Relaxed surfaces of BaSc2Te4 (Pnma)

Miller indices refer to the conventional cell with roughly a = 13.4 Å, b = 4.3 Å, c = 15.6 Å. A slab's termination, or an adsorbate's site, needn't be the most stable one. Unless it was free, the lattice is the bulk crystal's, which may come from another functional.

A (100) slab (4 Ba, 8 Sc and 16 Te atoms), relaxed in r2SCAN+rVV10:
28
Lattice="4.284 0 0 0 15.5946 0 0 0 28.8129" pbc="T T F"
Ba 3.213 2.787 8.303
Te 1.071 5.365 8.424
Te 1.071 0.307 9.326
Te 3.213 8.968 9.724
Sc 3.213 6.207 10.29
Sc 3.213 14.117 10.316
Te 1.071 12.263 10.653
Te 3.213 3.35 11.566
Sc 1.071 9.424 11.595
Sc 1.071 1.561 12.301
Te 1.071 6.622 12.26
Te 3.213 15.239 12.847
Te 3.213 10.102 13.686
Ba 1.071 12.847 14.219
Ba 3.213 5.05 14.594
Te 1.071 2.305 15.127
Te 1.071 7.442 15.966
Sc 3.213 9.358 16.512
Te 3.213 14.419 16.553
Sc 3.213 1.627 17.218
Te 1.071 11.147 17.247
Te 3.213 4.465 18.16
Sc 1.071 6.32 18.497
Sc 1.071 14.004 18.523
Te 1.071 1.171 19.089
Te 3.213 8.105 19.487
Te 3.213 13.162 20.389
Ba 1.071 10.584 20.51

A (101) slab (8 Ba, 16 Sc and 32 Te atoms), relaxed in r2SCAN+rVV10 with the first 34 atoms held:
56
Lattice="4.284 0 0 0 20.5283 0 0 0 37.0628" pbc="T T F"
Ba 3.213 20.503 12.398
Te 1.071 5.816 13.12
Sc 1.071 15.375 13.157
Te 1.071 12.57 14.074
Te 3.213 2.799 14.651
Sc 3.213 10.708 14.753
Te 1.071 19.783 15.044
Te 3.213 16.175 15.054
Te 1.071 8.893 15.58
Ba 3.213 6.167 15.883
Sc 1.071 1.842 16.386
Sc 3.213 18.687 16.71
Ba 1.071 14.361 17.213
Te 3.213 11.636 17.516
Te 1.071 4.354 18.041
Te 3.213 0.745 18.052
Sc 1.071 9.82 18.343
Te 1.071 17.729 18.445
Te 3.213 7.958 19.021
Sc 3.213 5.154 19.939
Te 3.213 14.712 19.976
Ba 1.071 0.025 20.698
Te 1.071 11.069 21.08
Sc 1.071 16.39 21.074
Te 3.213 2.701 21.471
Te 1.071 5.981 21.766
Sc 3.213 12.82 22.163
Te 3.213 18.141 22.157
Ba 3.213 8.657 22.539
Sc 1.071 3.528 23.298
Te 1.071 14.498 23.261
Te 1.071 0.724 24.216
Te 3.213 11.481 24.792
Sc 3.213 19.39 24.895
Te 1.071 14.941 8.264
Sc 3.213 16.234 9.622
Te 3.213 6.125 9.709
Ba 1.071 12.016 10.499
Te 1.071 2.357 11.01
Sc 1.071 7.523 10.988
Te 1.071 17.702 11.237
Te 3.213 14.293 11.593
Te 3.213 9.568 11.739
Sc 3.213 4.114 11.88
Te 1.071 7.686 25.105
Te 3.213 4.249 25.177
Te 1.071 17.52 25.544
Ba 3.213 14.861 25.95
Sc 1.071 10.098 26.405
Sc 3.213 6.731 27.036
Ba 1.071 2.518 27.269
Te 3.213 20.28 27.793
Te 3.213 9.469 28.171
Sc 1.071 18.208 28.256
Te 1.071 5.639 28.562
Te 3.213 16.496 29.013

A (001) slab (4 Ba, 8 Sc and 16 Te atoms), relaxed in r2SCAN+rVV10:
28
Lattice="4.284 0 0 0 13.3499 0 0 0 30.3181" pbc="T T F"
Te 3.213 0.181 7.949
Te 1.071 3.899 8.825
Ba 3.213 10.352 9.094
Sc 1.071 1.04 9.641
Sc 3.213 5.573 9.612
Te 1.071 7.698 9.708
Te 1.071 11.824 11.112
Te 3.213 1.68 11.708
Te 3.213 5.547 12.412
Sc 1.071 7.525 12.758
Sc 3.213 12.463 12.956
Te 3.213 9.426 13.485
Ba 1.071 3.167 13.946
Te 1.071 13.067 14.814
Te 1.071 6.392 15.504
Ba 1.071 9.842 16.372
Te 3.213 2.751 16.833
Sc 3.213 5.788 17.363
Sc 1.071 0.85 17.56
Te 3.213 12.222 17.906
Te 3.213 8.355 18.61
Te 1.071 5.149 19.206
Te 1.071 1.023 20.61
Sc 1.071 7.714 20.677
Sc 3.213 12.248 20.707
Ba 3.213 3.677 21.224
Te 1.071 10.574 21.493
Te 3.213 6.856 22.369

A (111) slab (12 Ba, 24 Sc and 48 Te atoms), relaxed in r2SCAN+rVV10:
84
Lattice="14.0204 0 0 1.309 16.1192 0 0 0 27.6872" pbc="T T F"
Te 9.743 12.742 7.878
Te 13.642 0.374 8.146
Te 14.563 8.031 8.164
Te 7.139 9.33 8.421
Te 6.955 1.666 8.613
Sc 8.375 15.009 8.815
Ba 12.011 5.951 9.068
Te 4.295 6.494 9.161
Ba 12.612 14.184 9.235
Sc 3.045 15.168 9.257
Te 0.779 4.054 9.535
Te 5.8 14.304 9.57
Sc 14.653 10.229 9.74
Sc 9.348 10.475 9.683
Te 1.849 12.82 10.089
Te 10.668 2.882 10.163
Ba 4.183 3.214 10.183
Sc 6.771 7.189 10.305
Sc 1.798 6.586 10.468
Ba 4.98 11.049 10.491
Sc 13.336 1.866 10.709
Te 12.179 10.866 10.742
Te 9.536 7.849 11.091
Sc 8.106 1.932 11.239
Te 9.779 15.171 11.195
Te 1.837 0.53 11.521
Te 7.004 4.63 11.777
Te 2.139 9.222 11.775
Te 8.201 11.595 11.978
Te 13.251 6.831 12.142
Te 13.484 15.578 12.245
Sc 7.133 14.294 12.398
Te 5.765 8.422 12.63
Te 5.607 1.017 12.702
Ba 10.388 4.945 12.928
Sc 1.965 14.252 12.939
Te 2.966 5.3 12.978
Sc 13.556 9.483 13.276
Ba 11.288 12.978 13.325
Te 13.4 3.035 13.497
Te 4.683 13.221 13.492
Sc 8.409 9.178 13.579
Sc 5.611 5.909 14.108
Te 9.337 1.866 14.195
Te 14.641 12.052 14.19
Ba 2.732 2.109 14.362
Sc 0.465 5.604 14.411
Sc 12.055 0.835 14.748
Te 11.054 9.787 14.709
Ba 3.632 10.142 14.759
Te 8.413 14.07 14.985
Te 8.255 6.665 15.058
Sc 6.887 0.793 15.289
Te 1.846 15.628 15.443
Te 0.77 8.256 15.545
Te 5.82 3.492 15.709
Te 11.881 5.865 15.912
Te 7.017 10.457 15.91
Te 12.183 14.557 16.167
Sc 5.914 13.155 16.448
Te 5.551 16.035 16.492
Te 4.484 7.238 16.596
Te 1.841 4.221 16.945
Sc 14.705 13.221 16.978
Ba 9.04 4.038 17.196
Sc 12.222 8.501 17.219
Sc 7.25 7.898 17.382
Ba 9.837 11.873 17.504
Te 3.352 12.205 17.524
Te 12.171 2.267 17.599
Sc 13.388 4.858 17.947
Sc 4.673 4.612 18.004
Te 8.22 0.783 18.118
Te 13.241 11.033 18.152
Sc 12.285 16.039 18.43
Ba 1.408 0.903 18.453
Te 9.726 8.593 18.526
Ba 2.01 9.136 18.619
Sc 5.645 0.078 18.872
Te 7.066 13.421 19.074
Te 6.881 5.757 19.266
Te 13.477 7.056 19.523
Te 14.399 14.713 19.542
Te 4.278 2.345 19.809
